Relaxed surfaces of Fe10Al6B (P-31m)

Miller indices refer to the conventional cell with roughly a = 7.0 Å, c = 4.8 Å. A slab's termination, or an adsorbate's site, needn't be the most stable one. Unless it was free, the lattice is the bulk crystal's, which may come from another functional.

A (0001) slab (18 Al, 3 B and 30 Fe atoms, net moment 70.9 μB), relaxed in r2SCAN:
51
Lattice="7.1126 0 0 -3.5563 6.1597 0 0 0 28.3696" pbc="T T F"
Fe 3.556 2.053 7.122
Al -1.267 2.56 8.086
Al 1.973 3.783 8.086
Al -0.706 5.977 8.086
Fe 5.373 0.151 8.427
Fe 1.001 1.43 8.427
Fe 4.295 4.578 8.427
Fe 3.556 2.053 9.366
Fe 0 4.106 9.392
B 0 0 9.453
Al 1.448 2.52 10.635
Al -2.098 3.645 10.635
Al 0.649 6.154 10.635
Fe 1.627 0.001 10.724
Fe 6.298 1.408 10.724
Fe 2.744 4.75 10.724
Fe 3.556 2.053 11.807
Fe 0 4.106 11.79
Fe 5.467 0.004 12.922
Fe 0.827 1.423 12.922
Fe 4.375 4.732 12.922
Al -1.426 2.481 13.014
Al 2.121 3.684 13.014
Al -0.695 6.154 13.014
B 0 0 14.185
Fe 3.556 2.053 14.176
Fe 0 4.106 14.194
Al 4.251 0.006 15.356
Fe -0.819 1.427 15.448
Al 1.436 2.475 15.356
Al 4.982 3.679 15.356
Fe 2.73 4.737 15.448
Fe -1.911 6.155 15.448
Fe 3.556 2.053 16.58
Fe 0 4.106 16.563
Fe 0.813 1.409 17.645
Fe -2.742 4.751 17.645
Fe 1.929 6.159 17.645
Al 2.907 0.006 17.734
Al 5.654 2.514 17.734
Al 2.108 3.639 17.734
B 0 0 18.916
Fe 3.556 2.053 18.978
Fe 0 4.106 19.004
Fe -0.738 1.582 19.943
Fe 2.556 4.729 19.943
Fe -1.817 6.008 19.943
Al 4.262 0.183 20.283
Al 1.583 2.377 20.283
Al 4.823 3.6 20.283
Fe 0 4.106 21.247

A (0001) slab (18 Al, 3 B and 30 Fe atoms, net moment 70.3 μB), relaxed in r2SCAN with the first 17 atoms held:
51
Lattice="7.1126 0 0 -3.5563 6.1597 0 0 0 27.2627" pbc="T T F"
Fe 3.556 2.053 11.813
Fe 0 4.106 11.813
Fe 5.468 0 12.92
Fe 0.822 1.424 12.92
Fe -2.734 4.735 12.92
Al 2.864 0 13.013
Al -1.432 2.48 13.013
Al 2.125 3.68 13.013
B 0 0 14.185
Fe 3.556 2.053 14.185
Fe 0 4.106 14.185
Fe 1.645 0 15.45
Al 4.249 0 15.356
Fe -0.822 1.424 15.45
Al 1.432 2.48 15.356
Al -2.125 3.68 15.356
Fe 2.734 4.735 15.45
Fe 3.556 2.053 7.096
Fe 0 4.106 7.096
Al 2.752 0 8.167
Al -1.376 2.383 8.167
Al 2.181 3.777 8.167
Fe 5.238 0 8.383
Fe 0.937 1.623 8.383
Fe -2.619 4.537 8.383
B 0 0 9.277
Fe 3.556 2.053 9.384
Fe 0 4.106 9.384
Fe 1.598 0 10.649
Fe -0.799 1.384 10.649
Fe 2.757 4.776 10.649
Al 4.194 0 10.662
Al 1.459 2.527 10.662
Al -2.097 3.632 10.662
Fe 3.556 2.053 16.598
Fe 0 4.106 16.598
Fe 5.522 0 17.577
Fe 0.795 1.377 17.577
Fe -2.761 4.782 17.577
Al 2.943 0 17.746
Al -1.471 2.548 17.746
Al 2.085 3.611 17.746
B 0 0 18.892
Fe 3.556 2.053 19.109
Fe 0 4.106 19.109
Fe 1.706 0 19.855
Fe -0.853 1.477 19.855
Fe 2.703 4.682 19.855
Al 4.255 0 20.244
Al 1.429 2.474 20.244
Al -2.128 3.685 20.244

A (10-10) slab (12 Al, 2 B and 20 Fe atoms, net moment 47.2 μB), relaxed in r2SCAN:
34
Lattice="4.7432 0 0 0 7.1126 0 0 0 25.2594" pbc="T T F"
Al 0.953 2.228 7.043
Al 3.79 4.885 7.043
Fe 2.372 0 7.512
Fe 0 0 7.605
Fe 3.296 2.677 8.18
Fe 1.447 4.435 8.18
Fe 1.222 1.88 9.532
B 0 3.556 9.474
Fe 3.521 5.233 9.532
Al 3.558 0.701 9.642
Al 1.185 6.411 9.642
Fe 3.501 2.784 10.984
Fe 1.242 4.328 10.984
Fe 0 0 11.674
Fe 2.372 0 11.662
Al 1.181 2.097 12.013
Al 3.562 5.015 12.013
Al 3.562 1.459 13.247
Al 1.181 5.654 13.247
Fe 0 3.556 13.585
Fe 2.372 3.556 13.597
Fe 1.242 0.772 14.275
Fe 3.501 6.34 14.275
Al 1.185 2.855 15.618
Al 3.558 4.258 15.618
Fe 3.521 1.677 15.727
Fe 1.222 5.436 15.727
B 0 0 15.785
Fe 1.447 0.879 17.08
Fe 3.296 6.234 17.08
Fe 0 3.556 17.654
Fe 2.372 3.556 17.747
Al 3.79 1.329 18.217
Al 0.953 5.784 18.217

A (11-20) slab (18 Al, 3 B and 30 Fe atoms, net moment 70.1 μB), relaxed in r2SCAN:
51
Lattice="4.7432 0 0 0 12.3193 0 0 0 24.5421" pbc="T T F"
Al 3.034 2.434 7.314
Al 3.034 9.886 7.314
Fe 0.663 1.818 7.905
Fe 0.663 10.501 7.905
Al 3.329 6.16 7.972
Fe 2.41 0 8.144
B 0.008 0 8.567
Fe 4.611 3.98 8.63
Fe 4.611 8.34 8.63
Fe 2.254 4.15 8.853
Fe 2.254 8.17 8.853
Al 0.922 6.16 9.203
Fe 3.626 1.479 9.649
Fe 3.626 10.84 9.649
Al 1.215 2.45 10.185
Al 1.215 9.869 10.185
Fe 1.199 0 10.333
Fe 3.209 6.16 10.698
Al 3.595 3.714 10.903
Al 3.595 8.606 10.903
Fe 1.228 4.778 11.358
Fe 1.228 7.541 11.358
Al 3.548 0 11.622
Fe 0 2.046 12.271
Fe 2.372 2.061 12.271
B 0 6.16 12.271
Fe 0 10.274 12.271
Fe 2.372 10.258 12.271
Al 1.195 0 12.92
Fe 3.515 4.778 13.184
Fe 3.515 7.541 13.184
Al 1.148 3.714 13.639
Al 1.148 8.606 13.639
Fe 1.534 6.16 13.844
Fe 3.544 0 14.209
Al 3.528 2.45 14.357
Al 3.528 9.869 14.357
Fe 1.117 1.479 14.893
Fe 1.117 10.84 14.893
Al 3.821 6.16 15.339
Fe 2.489 4.15 15.69
Fe 2.489 8.17 15.69
Fe 0.132 3.98 15.912
Fe 0.132 8.34 15.912
B 4.735 0 15.975
Fe 2.334 0 16.398
Fe 4.08 1.818 16.637
Al 1.414 6.16 16.57
Fe 4.08 10.501 16.637
Al 1.709 2.434 17.228
Al 1.709 9.886 17.228

A (10-11) slab (18 Al, 3 B and 30 Fe atoms, net moment 72.1 μB), relaxed in r2SCAN:
51
Lattice="7.1126 0 0 3.5563 7.7743 0 0 0 25.4301" pbc="T T F"
Fe 9.831 7.151 7.437
Fe 3.981 4.522 7.625
Al 5.154 6.765 7.625
Al 2.615 2.38 7.936
Al 8.546 4.955 7.937
Fe 5.374 2.31 8.307
Fe 7.429 7.176 8.451
B 7.336 3.045 8.625
Fe 0.78 1.127 8.968
Fe 6.255 4.797 9.068
Fe 3.366 5.978 9.437
Al 5.738 0.34 9.661
Al 4.145 3.698 9.934
Fe 3.525 1.282 10.033
Fe 8.624 3.738 10.2
Al 5.61 7.026 10.252
Fe 6.331 2.661 10.744
Fe 7.932 6.124 10.729
Al 1.431 1.605 11.431
Fe 3.537 7.405 11.48
Fe 5.505 4.986 11.727
Al 2.861 5.116 11.824
Al 4.955 0.726 12.117
Fe 3.544 2.733 12.051
Fe 7.942 3.926 12.603
B 7.113 5.788 12.715
Fe 6.284 7.65 12.827
Al 5.714 3.076 13.313
Fe 7.125 1.069 13.379
Al 4.252 6.46 13.606
Fe 8.72 6.59 13.703
Al 2.125 2.196 13.999
Fe 3.575 4.171 13.95
Fe 4.338 1.14 14.686
Fe 6.293 5.451 14.701
Fe 2.045 0.063 15.23
Al 8.615 4.55 15.178
Fe 7.144 2.519 15.397
Al 6.524 0.103 15.497
Al 4.93 3.462 15.769
Fe 3.746 5.598 15.993
Fe 7.971 6.778 16.362
Fe 2.776 2.674 16.462
B 3.332 0.756 16.805
Fe 6.796 4.4 16.979
Fe 5.294 1.491 17.123
Al 0.941 1.421 17.494
Al 5.679 6.621 17.493
Al 9.071 4.811 17.805
Fe 10.244 7.053 17.805
Fe 4.394 4.424 17.993

A (21-30) slab (30 Al, 5 B and 50 Fe atoms, net moment 119.4 μB), relaxed in r2SCAN with the first 35 atoms held:
85
Lattice="4.7432 0 0 0 18.8181 0 0 0 27.2018" pbc="T T F"
B 0 1.344 11.273
Al 3.572 10.23 11.726
Fe 3.478 2.898 11.811
Al 3.572 13.983 11.757
Fe 3.478 7.754 11.986
Fe 0 16.13 12.049
Fe 2.372 16.13 12.049
Al 1.171 4.05 12.21
Fe 3.478 0.101 12.35
Fe 1.265 9.308 12.524
Al 3.572 5.359 12.664
Fe 0 12.097 12.825
Fe 2.372 12.097 12.825
Fe 1.265 1.655 12.888
Fe 1.265 6.511 13.063
Al 1.171 14.244 13.117
Al 1.171 17.998 13.147
B 0 8.065 13.601
Al 3.572 1.885 14.085
Fe 3.478 9.619 14.139
Al 3.572 16.95 14.054
Fe 3.478 14.475 14.314
Fe 0 4.032 14.377
Fe 2.372 4.032 14.377
Al 1.171 10.771 14.538
Fe 3.478 6.822 14.678
Fe 1.265 16.029 14.852
Al 3.572 12.08 14.992
Fe 0 0 15.153
Fe 2.372 0 15.153
Fe 1.265 8.376 15.216
Al 1.171 2.147 15.445
Fe 1.265 13.231 15.391
Al 1.171 5.9 15.476
B 0 14.786 15.929
Al 2.666 16.151 7.449
Fe 0.295 14.982 7.651
Al 3.433 11.21 7.842
Fe 0.124 17.356 8.135
Fe 2.415 18.576 8.255
Fe 2.337 13.65 8.403
Fe 1.078 11.578 8.547
Al 0.147 0.961 8.623
B 4.634 13.238 8.675
Al 3.465 3.455 9.262
Al 3.503 7.277 9.367
Fe 4.7 9.577 9.507
Fe 2.363 9.564 9.572
Fe 3.801 15.042 9.651
Al 1.364 16.08 9.805
Fe 3.541 12.161 10.127
Fe 2.893 1.204 10.16
Fe 1.057 2.758 10.177
Al 3.559 17.527 10.277
Fe 4.701 5.281 10.432
Fe 2.343 5.313 10.455
Fe 1.127 13.73 10.54
Al 1.135 7.546 10.588
Fe 1.15 18.514 10.731
Al 1.187 11.273 10.897
Al 3.556 4.857 16.305
Fe 3.593 16.434 16.471
Al 3.608 8.584 16.614
Fe 3.616 2.4 16.662
Fe 2.4 10.816 16.747
Fe 0.042 10.848 16.77
Al 1.184 17.42 16.924
Fe 3.686 13.372 17.025
Fe 1.85 14.925 17.042
Fe 1.202 3.969 17.075
Al 3.379 0.049 17.397
Fe 0.942 1.088 17.551
Fe 2.38 6.566 17.63
Fe 0.043 6.553 17.695
Al 1.24 8.853 17.834
Al 1.278 12.674 17.939
B 0.109 2.892 18.527
Al 4.596 15.169 18.579
Fe 3.665 4.552 18.655
Fe 2.406 2.48 18.799
Fe 2.328 16.372 18.947
Fe 4.619 17.592 19.067
Al 1.31 4.92 19.36
Fe 4.448 1.148 19.551
Al 2.077 18.797 19.753

A (3-1-21) slab (30 Al, 5 B and 50 Fe atoms, net moment 121 μB), relaxed in r2SCAN:
85
Lattice="8.5491 0 0 2.3045 11.6305 0 0 0 23.9646" pbc="T T F"
Fe 6.309 2.637 6.728
Al 6.616 10.287 7.004
Al 3.994 3.927 7.349
Al 6.503 7.22 7.356
Fe 8.516 1.722 7.492
B 2.284 11.397 7.635
Al 8.714 4.194 7.66
Fe 4.191 6.392 7.847
Al 1.712 7.148 7.758
Fe 6.517 0.028 7.899
Al 4.29 1.288 8.011
Fe 8.457 8.821 7.963
Fe 4.293 11.578 8.039
Fe 6.191 4.799 8.067
Fe 2.082 2.549 8.243
Fe 4.87 8.923 8.309
Fe 2.282 9.63 8.499
Fe 8.163 6.239 8.916
Al 6.781 2.395 9.068
Fe 2.422 5.148 9.099
Fe 6.406 10.686 9.39
Fe 8.614 0.656 9.71
Fe 5.288 6.214 9.941
Al 3.306 7.707 9.887
Al 6.873 8.259 9.868
Al 8.899 10.275 9.9
B 2.627 3.312 10.03
Fe 4.679 3.691 9.98
Fe 9.127 3.205 10.051
Fe 2.771 1.235 10.24
Fe 9.372 7.871 10.166
Al 4.07 10.397 10.174
Fe 5.45 0.753 10.371
Al 7.07 4.645 10.511
Al 9.501 5.612 11.135
Fe 2.178 9.438 11.408
Fe 6.926 2.363 11.484
Fe 5.255 8.699 11.707
Fe 2.678 3.99 11.927
Fe 7.326 6.863 11.886
Al 6.096 11.163 11.864
Al 7.318 0.008 11.991
Al 0.904 1.751 11.974
B 5.263 6.695 11.982
Fe 7.849 9.399 12.038
Al 4.43 2.226 12.1
Fe 3.2 6.526 12.079
Fe 5.271 4.69 12.258
Fe 3.6 11.026 12.48
Fe 8.349 3.952 12.557
Al 9.574 7.778 12.83
Al 3.457 8.744 13.454
Fe 2.772 1.006 13.593
Fe 5.451 0.523 13.725
Al 6.457 2.992 13.79
Fe 1.155 5.518 13.799
B 7.899 10.077 13.935
Fe 9.949 10.185 13.914
Fe 5.238 7.175 14.024
Fe 5.847 9.698 13.984
Al 1.628 3.115 14.064
Al 3.654 5.131 14.097
Al 7.22 5.682 14.078
Fe 8.157 1.103 14.254
Fe 4.12 2.703 14.574
Fe 8.104 8.241 14.866
Al 3.746 10.995 14.897
Fe 2.363 7.151 15.048
Fe 8.244 3.759 15.466
Fe 5.657 4.467 15.655
Fe 8.445 10.84 15.722
Fe 6.234 1.811 15.925
Fe 4.336 8.59 15.898
Al 3.932 0.471 15.953
Fe 2.069 4.568 16.002
Fe 1.705 1.731 16.065
Fe 6.335 6.998 16.118
Al 8.815 6.241 16.206
B 8.242 1.993 16.33
Al 10.362 9.195 16.305
Fe 8.255 0.036 16.473
Al 4.023 6.169 16.609
Al 6.533 9.462 16.616
Al 3.91 3.102 16.96
Fe 4.218 10.752 17.237

A (2-1-12) slab (36 Al, 6 B and 60 Fe atoms, net moment 143 μB), relaxed in r2SCAN:
102
Lattice="8.5491 0 0 0 12.3193 0 0 0 25.2339" pbc="T T F"
Al 5.196 0 6.939
Al 5.21 3.746 7.399
Al 5.21 8.574 7.399
B 3.03 0 7.471
Fe 1.556 1.423 7.526
Fe 1.556 10.897 7.526
Al 0.199 3.643 7.639
Fe 2.736 3.855 7.551
Fe 2.736 8.464 7.551
Al 0.199 8.676 7.639
Fe 6.645 1.815 7.707
Fe 6.645 10.504 7.707
Al 8.193 0 8.008
Fe 8.522 6.16 8.006
Fe 4.919 6.16 8.051
Fe 3.961 1.695 8.247
Fe 3.961 10.624 8.247
Al 2.412 6.16 8.582
Fe 6.934 4.654 9.033
Fe 6.934 7.666 9.033
Fe 2.085 0 9.491
Fe 6.059 0 9.528
Fe 8.199 2.079 9.493
Fe 8.199 10.24 9.493
Al 2.121 2.585 9.604
Fe 3.924 4.374 9.594
Fe 3.924 7.945 9.594
Al 2.121 9.735 9.604
Al 5.732 2.522 9.893
Al 5.732 9.798 9.893
B 8.031 6.16 9.963
Fe 1.056 4.833 10.313
Fe 1.056 7.486 10.313
Al 5.511 6.16 10.443
Al 8.304 0 10.786
Fe 3.905 1.406 11.087
Fe 3.905 10.913 11.087
Al 7.662 3.685 11.384
Al 7.662 8.634 11.384
Fe 2.986 6.16 11.489
B 5.271 0 11.606
Fe 0.921 2.053 11.627
Fe 0.921 10.266 11.627
Fe 5.248 4.116 11.673
Fe 5.248 8.203 11.673
Al 2.848 3.689 11.858
Fe 7.639 6.16 11.946
Al 2.848 8.63 11.858
Al 2.226 0 12.139
Fe 6.673 1.399 12.188
Fe 6.673 10.92 12.188
Fe 0.895 4.761 13.046
Fe 0.895 7.559 13.046
Al 5.342 6.16 13.095
Fe 8.477 0 13.288
Al 4.72 2.471 13.376
Al 4.72 9.849 13.376
Fe 2.32 2.043 13.561
Fe 6.647 4.106 13.607
B 2.297 6.16 13.628
Fe 6.647 8.213 13.607
Fe 2.32 10.276 13.561
Fe 4.582 0 13.745
Al 8.455 2.474 13.85
Al 8.455 9.845 13.85
Fe 3.662 4.753 14.147
Fe 3.662 7.566 14.147
Al 7.812 6.16 14.448
Al 2.057 0 14.791
Fe 6.512 1.327 14.921
Fe 6.512 10.993 14.921
B 8.085 0 15.271
Al 1.836 3.638 15.341
Al 1.836 8.681 15.341
Fe 3.643 1.785 15.64
Al 5.447 3.575 15.63
Al 5.447 8.744 15.63
Fe 3.643 10.534 15.64
Fe 7.918 4.08 15.741
Fe 1.509 6.16 15.706
Fe 5.483 6.16 15.743
Fe 7.918 8.239 15.741
Fe 0.634 1.506 16.201
Fe 0.634 10.813 16.201
Al 5.156 0 16.652
Fe 3.607 4.464 16.987
Fe 3.607 7.855 16.987
Fe 2.648 0 17.183
Fe 7.595 0 17.228
Al 7.924 6.16 17.226
Fe 0.922 4.345 17.527
Fe 0.922 7.975 17.527
Al 7.369 2.517 17.595
Al 7.369 9.803 17.595
Fe 4.831 2.305 17.683
Fe 6.011 4.737 17.707
Fe 6.011 7.582 17.707
Fe 4.831 10.015 17.683
Al 2.358 2.414 17.835
B 4.537 6.16 17.763
Al 2.358 9.905 17.835
Al 2.371 6.16 18.295

A (11-21) slab (24 Al, 4 B and 40 Fe atoms, net moment 96.1 μB), relaxed in r2SCAN:
68
Lattice="8.5491 0 0 -0.3271 8.5428 0 0 0 25.5333" pbc="T T F"
Fe 1.028 7.146 7.357
Fe 6.586 4.955 7.541
Fe 1.924 4.874 7.589
Al 3.531 6.711 7.568
Al 5.9 2.657 8.04
Al 2.462 2.59 8.25
Fe -0.069 3.063 8.255
Fe 2.917 0.263 8.462
Al 0.449 0.561 8.561
Fe 4.236 4.482 8.594
B 5.44 6.226 8.551
Al 5.38 0.058 8.788
Al -0.028 5.395 8.867
Fe 6.988 7.197 9.355
Fe 1.537 7.096 9.71
Fe 7.197 1.544 9.784
Fe 6.282 4.534 9.921
Fe 4.297 2.322 9.964
Fe 2.177 4.449 10
Fe 4.171 6.443 10.176
Fe 1.58 1.633 10.74
Al -0.109 3.437 10.788
Al 3.475 0.083 10.888
Fe 0.032 5.868 11.247
Al 8.137 8.32 11.192
Fe 5.933 0.203 11.294
B 2.934 3.008 11.338
Al 6.194 6.384 11.61
Al 5.995 2.634 11.758
Fe 4.315 4.468 11.798
Al 2.404 6.081 11.878
Fe 8.214 1.715 12.747
Fe 1.505 3.634 12.675
Fe 3.621 1.699 12.787
Fe 7.274 4.503 12.756
Fe 4.234 7.454 12.777
Fe 1.454 8.323 12.858
Al 0.554 5.876 13.656
Fe 7.193 7.489 13.735
Al 5.84 0.78 13.776
Al 5.314 5.573 13.923
B 0.352 0.406 14.196
Fe 5.902 3.211 14.239
Al 3.371 3.637 14.341
Fe 2.927 6.089 14.286
Al 8.36 3.331 14.645
Al 3.068 8.52 14.745
Fe 1.706 1.781 14.794
Fe 7.337 5.514 15.357
Fe 0.782 7.508 15.533
Fe 7.538 1.092 15.569
Fe 5.225 7.422 15.612
Fe 4.638 1.87 15.75
Fe 1.422 4.861 15.824
Fe 4.52 4.76 16.178
Al 6.455 3.356 16.745
Al 2.987 6.562 16.666
Fe 7.272 7.475 16.94
Al 2.836 2.853 16.973
B 6.068 5.731 16.982
Fe 0.369 3.151 17.071
Fe 3.354 0.352 17.278
Al 0.824 0.824 17.283
Al 5.935 0.757 17.493
Fe 1.035 7.083 17.945
Al 7.977 5.245 17.966
Fe 4.921 7.002 17.993
Fe 1.93 4.811 18.176

A (20-21) slab (24 Al, 4 B and 40 Fe atoms, net moment 95.8 μB), relaxed in r2SCAN:
68
Lattice="7.1126 0 0 3.5563 11.3107 0 0 0 24.1713" pbc="T T F"
Al 5.577 1.969 6.938
Fe 3.285 2.509 7.557
Al 2.484 7.02 7.643
Fe 9.933 11.032 7.608
Al 1.88 0.417 7.765
Fe 5.991 4.324 7.781
Al 1.335 3.951 7.958
Fe 5.539 6.981 8.027
B 7.463 7.817 8.119
Fe 3.665 4.844 8.377
Fe 6.698 9.657 8.358
Al 4.284 9.15 8.564
Fe 4.321 0.455 8.731
Fe 7.253 1.823 8.766
Fe 7.713 6.077 9.035
Fe 8.897 9.048 9.025
Al 4.908 2.818 9.522
Fe 2.452 2.355 9.826
Fe 3.627 6.957 9.751
Al 5.515 5.45 9.94
Fe 6.229 8.096 10.092
Al 9.991 11.108 10.057
Fe 7.217 3.738 10.234
Fe 5.511 10.961 10.214
Al 2.289 4.971 10.514
B 3.652 0.766 10.621
Al 8.579 7.58 10.998
Fe 3.599 8.931 11.078
Fe 7.957 10.207 11.158
Al 0.66 1.647 11.424
Fe 5.237 1.597 11.661
Fe 4.285 4.116 11.736
Fe 7.191 5.668 11.71
Al 4.896 6.96 11.97
Al 5.773 9.576 12.201
Fe 2.827 1.109 12.435
Fe 1.876 3.629 12.51
Fe 3.477 10.868 12.462
Al 6.452 3.579 12.747
Fe 2.712 6.329 13.014
Fe 7.07 7.605 13.093
Al 9.202 8.956 13.174
B 3.46 4.46 13.55
Al 4.824 0.254 13.657
Fe 7.008 1.487 13.937
Fe 5.157 5.575 13.957
Al 7.791 5.429 14.114
Fe 4.439 8.441 14.079
Al 5.153 11.086 14.231
Fe 4.661 2.871 14.346
Fe 7.042 9.58 14.42
Al 2.205 2.407 14.649
Fe 8.884 7.489 15.146
Fe 10.068 10.459 15.136
Fe 6.972 3.403 15.406
Fe 2.791 4.771 15.44
Al 6.385 7.386 15.608
Fe 3.448 0.381 15.795
Fe 3.97 6.88 15.813
B 3.206 8.719 16.052
Fe 5.13 9.555 16.145
Al 5.777 1.274 16.214
Fe 1.121 0.902 16.39
Al 5.232 4.808 16.406
Al 8.185 9.516 16.528
Fe 3.827 2.716 16.614
Fe 7.848 5.504 16.563
Al 1.536 3.256 17.233

A (10-12) slab (30 Al, 5 B and 50 Fe atoms, net moment 119.4 μB), relaxed in r2SCAN with the first 31 atoms held:
85
Lattice="7.1126 0 0 0 13.2009 0 0 0 25.004" pbc="T T F"
Fe 5.201 7.907 10.464
Fe 3.556 3.62 10.759
Fe 0 10.221 10.759
Fe 0.822 13.121 10.828
Fe 2.734 6.578 10.975
Al 4.988 5.559 11.267
Al 5.681 12.17 11.294
B 0 1.704 11.496
Al 1.432 4.439 11.698
Al 2.125 11.05 11.725
Fe 4.379 10.032 12.018
Fe 6.29 3.488 12.165
Fe 0 6.389 12.234
Fe 3.556 12.989 12.234
Fe 1.912 8.702 12.529
Al 4.249 2.125 12.59
Al 6.42 8.736 12.617
Fe 1.645 2.159 12.677
Fe 3.556 4.472 12.972
Fe 4.379 7.373 13.041
Fe 0 11.073 12.972
Fe 6.29 0.829 13.189
Al 2.125 6.422 13.508
Al 1.432 13.012 13.481
B 3.556 9.157 13.71
Al 5.681 5.302 13.939
Al 4.988 11.892 13.912
Fe 0.822 4.283 14.231
Fe 3.556 0.64 14.447
Fe 0 7.241 14.447
Fe 2.734 10.941 14.378
Al 1.545 2.604 7.274
Al 2.036 9.163 7.35
Fe 6.804 4.425 7.72
Fe 3.832 11.019 7.712
Fe 6.318 1.997 7.881
Fe 4.355 8.554 7.95
Al 4.278 0.481 7.997
Al 6.403 7.066 7.961
Fe 3.877 2.893 8.346
Fe 6.796 9.483 8.332
Fe 1.657 0.415 8.476
Fe 1.866 6.984 8.471
Fe 4.512 5.529 8.773
Fe 6.196 12.147 8.785
Al 2.138 4.613 8.892
Al 1.449 11.194 8.923
B 6.984 0.788 9.25
B 3.624 7.329 9.292
Al 5.747 3.542 9.733
Al 4.952 10.2 9.671
Fe 0.888 2.595 9.888
Fe 0.016 5.573 9.855
Fe 3.557 12.177 9.864
Fe 2.79 9.112 10.156
Al 0.61 7.924 10.348
Fe 5.404 1.235 10.429
Al 2.922 1.316 10.384
Fe 5.47 2.986 14.715
Al 0.605 9.561 14.827
Al 2.939 2.939 14.85
Fe 5.191 9.679 14.854
Fe 0.744 1.734 15.062
Fe 3.54 5.307 15.347
Fe 2.654 8.293 15.297
Fe 0.034 11.923 15.322
Al 4.92 7.335 15.485
Al 5.663 0.64 15.557
B 7.047 3.538 15.907
Al 1.408 6.248 16.321
Fe 4.394 11.718 16.337
Al 2.115 12.885 16.301
Fe 6.143 5.343 16.435
Fe 2.079 10.426 16.625
Fe 1.69 3.877 16.738
Fe 6.839 8.021 16.794
Fe 3.828 1.43 16.883
Fe 4.221 9.176 17.061
Fe 6.28 2.316 17.226
Al 6.461 10.425 17.198
Al 4.244 3.83 17.265
Fe 3.807 6.46 17.452
Fe 6.846 13.063 17.486
Al 1.485 1.713 17.871
Al 2.006 8.297 17.9

A (11-22) slab (36 Al, 6 B and 60 Fe atoms, net moment 142 μB), relaxed in r2SCAN:
102
Lattice="8.5491 0 0 0 12.3193 0 0 0 25.1858" pbc="T T F"
Al 5.831 0 7.024
Fe 3.238 1.304 7.34
Fe 3.238 11.015 7.34
Al 6.717 3.917 7.357
Al 6.717 8.402 7.357
Fe 7.792 1.657 7.645
Fe 4.012 4.091 7.587
Fe 4.012 8.229 7.587
Fe 7.792 10.663 7.645
Al 1.418 3.608 7.705
Al 1.418 8.711 7.705
B 7.944 6.16 7.755
Al 1.121 0 7.944
Fe 6.012 6.16 7.978
Fe 1.434 6.16 8.337
Fe 5.376 1.913 8.369
Fe 5.376 10.406 8.369
Al 3.887 6.16 9.092
Fe 8.225 4.779 9.316
Fe 8.225 7.54 9.316
Fe 7.35 0 9.44
Fe 3.306 0 9.451
B 5.328 0 9.46
Fe 0.919 1.994 9.471
Al 3.334 2.555 9.489
Al 3.334 9.764 9.489
Fe 0.919 10.325 9.471
Fe 5.302 4.147 9.559
Fe 5.302 8.173 9.559
Al 7.156 2.509 9.923
Al 7.156 9.81 9.923
Fe 2.264 4.709 10.189
Fe 2.264 7.61 10.189
Al 6.442 6.16 10.404
Al 1.015 0 10.905
Fe 5.299 1.359 11.12
Fe 5.299 10.96 11.12
Al 0.446 3.642 11.428
Al 0.446 8.678 11.428
Fe 0.242 6.16 11.478
Fe 2.246 2.044 11.568
B 2.313 6.16 11.625
Fe 2.246 10.275 11.568
Fe 6.58 4.125 11.673
Fe 6.58 8.194 11.673
Al 4.148 3.671 11.77
Al 4.148 8.648 11.77
Fe 4.379 6.16 11.922
Al 3.468 0 12.105
Fe 7.901 1.428 12.118
Fe 7.901 10.891 12.118
Fe 2.298 4.732 13.068
Al 6.731 6.16 13.081
Fe 2.298 7.588 13.068
Fe 5.82 0 13.263
Al 6.052 2.489 13.416
Al 6.052 9.83 13.416
Fe 3.619 2.035 13.513
Fe 3.619 10.285 13.513
B 7.886 0 13.561
Fe 7.953 4.115 13.618
Fe 7.953 8.204 13.618
Fe 1.408 0 13.708
Al 1.204 2.518 13.757
Al 1.204 9.801 13.757
Fe 4.9 4.8 14.066
Fe 4.9 7.519 14.066
Al 0.635 6.16 14.281
Al 3.757 0 14.782
Fe 7.936 1.45 14.997
Fe 7.936 10.869 14.997
Al 3.043 3.651 15.263
Al 3.043 8.669 15.263
Fe 4.898 2.013 15.627
Fe 4.898 10.306 15.627
Al 6.865 3.604 15.697
Fe 0.731 4.166 15.715
Fe 2.849 6.16 15.746
B 4.871 6.16 15.725
Fe 6.894 6.16 15.735
Fe 0.731 8.154 15.715
Al 6.865 8.715 15.697
Fe 1.974 1.38 15.87
Fe 1.974 10.939 15.87
Al 6.312 0 16.094
Fe 0.216 0 16.849
Fe 4.823 4.247 16.817
Fe 4.823 8.073 16.817
Fe 4.187 0 17.208
Al 0.529 6.16 17.242
B 2.256 0 17.431
Al 0.232 2.552 17.481
Fe 2.408 4.503 17.541
Fe 2.408 7.816 17.541
Al 0.232 9.768 17.481
Fe 6.187 2.069 17.599
Fe 6.187 10.25 17.599
Al 3.482 2.243 17.828
Fe 6.961 4.856 17.846
Fe 6.961 7.464 17.846
Al 3.482 10.077 17.828
Al 4.369 6.16 18.162
